Relaxed surfaces of Fe2SiGeZr2 (Pmma)

Miller indices refer to the conventional cell with roughly a = 5.3 Å, b = 5.3 Å, c = 6.9 Å. A slab's termination, or an adsorbate's site, needn't be the most stable one. Unless it was free, the lattice is the bulk crystal's, which may come from another functional.

A (001) slab (8 Fe, 4 Ge, 4 Si and 8 Zr atoms, net moment 17.8 μB), relaxed in r2SCAN:
24
Lattice="5.2785 0 0 0 5.2805 0 0 0 26.7499" pbc="T T F"
Zr 1.32 0 7.774
Zr 3.959 2.64 7.798
Si 3.959 0 8.244
Ge 1.32 2.64 8.212
Fe 2.657 1.27 9.937
Fe 5.261 1.27 9.937
Fe 2.657 4.011 9.937
Fe 5.261 4.011 9.937
Si 1.32 0 11.574
Ge 3.959 2.64 11.597
Zr 1.32 2.64 12.284
Zr 3.959 0 12.363
Zr 1.32 0 14.387
Zr 3.959 2.64 14.466
Si 3.959 0 15.176
Ge 1.32 2.64 15.153
Fe 0.017 1.27 16.813
Fe 2.622 1.27 16.813
Fe 0.017 4.011 16.813
Fe 2.622 4.011 16.813
Si 1.32 0 18.505
Ge 3.959 2.64 18.538
Zr 3.959 0 18.976
Zr 1.32 2.64 18.952

A (012) slab (16 Fe, 8 Ge, 8 Si and 16 Zr atoms, net moment 36.2 μB), relaxed in r2SCAN:
48
Lattice="5.2785 0 0 0 12.6138 0 0 0 27.7251" pbc="T T F"
Zr 1.32 9.872 7.78
Si 3.959 9.599 8.103
Fe 2.668 7.785 8.975
Fe 5.249 7.785 8.975
Zr 3.959 12.133 9.18
Ge 3.959 5.67 9.381
Ge 1.32 11.988 9.456
Zr 1.32 5.479 10.14
Fe 0.021 9.914 10.258
Fe 2.619 9.914 10.258
Zr 1.32 1.864 10.538
Si 3.959 1.516 11.049
Si 1.32 7.974 11.01
Zr 3.959 7.502 11.569
Fe 0.041 12.19 11.728
Fe 2.598 12.19 11.728
Zr 3.959 4.173 11.761
Ge 1.32 3.805 12.43
Ge 3.959 10.148 12.363
Zr 1.32 9.781 13.004
Fe 0.003 1.753 13.14
Fe 2.636 1.753 13.14
Zr 1.32 6.4 13.291
Si 1.32 12.389 13.825
Si 3.959 5.945 13.9
Zr 3.959 11.934 14.434
Fe 2.643 3.968 14.585
Fe 5.275 3.968 14.585
Zr 3.959 8.553 14.721
Ge 3.959 1.916 15.295
Ge 1.32 8.187 15.363
Zr 1.32 1.547 15.965
Fe 2.68 6.144 15.998
Fe 5.237 6.144 15.998
Zr 1.32 10.833 16.156
Si 1.32 4.205 16.676
Si 3.959 10.36 16.715
Zr 3.959 3.857 17.187
Fe 2.66 8.421 17.468
Fe 5.258 8.421 17.468
Zr 3.959 0.242 17.585
Ge 1.32 0.05 18.344
Ge 3.959 6.347 18.269
Zr 1.32 6.201 18.545
Fe 0.029 10.55 18.75
Fe 2.61 10.55 18.75
Si 1.32 8.735 19.623
Zr 3.959 8.463 19.945

A (011) slab (12 Fe, 6 Ge, 6 Si and 12 Zr atoms, net moment 28.4 μB), relaxed in r2SCAN:
36
Lattice="5.2785 0 0 0 8.6865 0 0 0 26.3356" pbc="T T F"
Zr 1.32 4.858 7.646
Ge 3.959 0.279 7.778
Si 3.959 4.419 7.915
Fe 2.661 2.416 8.115
Fe 5.257 2.416 8.115
Zr 1.32 8.526 8.417
Zr 3.959 6.723 9.499
Fe 0.011 4.008 10.028
Fe 2.628 4.008 10.028
Ge 1.32 6.189 9.992
Si 1.32 1.903 10.085
Zr 3.959 1.272 10.446
Zr 1.32 8.335 11.691
Ge 3.959 3.498 12.092
Fe 0.017 5.642 12.129
Fe 2.623 5.642 12.129
Si 3.959 7.694 12.133
Zr 1.32 2.941 12.568
Zr 3.959 1.212 13.768
Ge 1.32 0.656 14.243
Si 1.32 5.146 14.202
Fe 2.656 7.198 14.206
Fe 5.262 7.198 14.206
Zr 3.959 4.505 14.645
Zr 1.32 2.881 15.89
Fe 2.65 0.146 16.308
Fe 5.268 0.146 16.308
Si 3.959 2.251 16.251
Ge 3.959 6.651 16.343
Zr 1.32 6.117 16.836
Zr 3.959 4.314 17.919
Fe 0.022 1.738 18.22
Fe 2.618 1.738 18.22
Si 1.32 8.421 18.42
Ge 1.32 3.874 18.558
Zr 3.959 7.983 18.69

A (010) slab (8 Fe, 4 Ge, 4 Si and 8 Zr atoms, net moment 20.1 μB), relaxed in r2SCAN with the first 12 atoms held:
24
Lattice="5.2785 0 0 0 6.8972 0 0 0 24.2076" pbc="T T F"
Fe 0 0 10.074
Fe 2.639 0 10.074
Ge 1.32 1.664 11.427
Zr 3.959 2.385 11.427
Zr 1.32 4.512 11.427
Ge 3.959 5.233 11.427
Fe 0 0 12.781
Fe 2.639 0 12.781
Si 3.959 1.646 14.067
Zr 1.32 2.426 14.067
Zr 3.959 4.471 14.067
Si 1.32 5.252 14.067
Fe 0 0 7.672
Fe 2.639 0 7.672
Si 3.959 1.772 8.638
Si 1.32 5.125 8.638
Zr 1.32 2.379 8.829
Zr 3.959 4.518 8.829
Fe 0 0 15.392
Fe 2.639 0 15.392
Zr 3.959 2.385 16.605
Zr 1.32 4.512 16.605
Ge 1.32 1.678 16.795
Ge 3.959 5.22 16.795
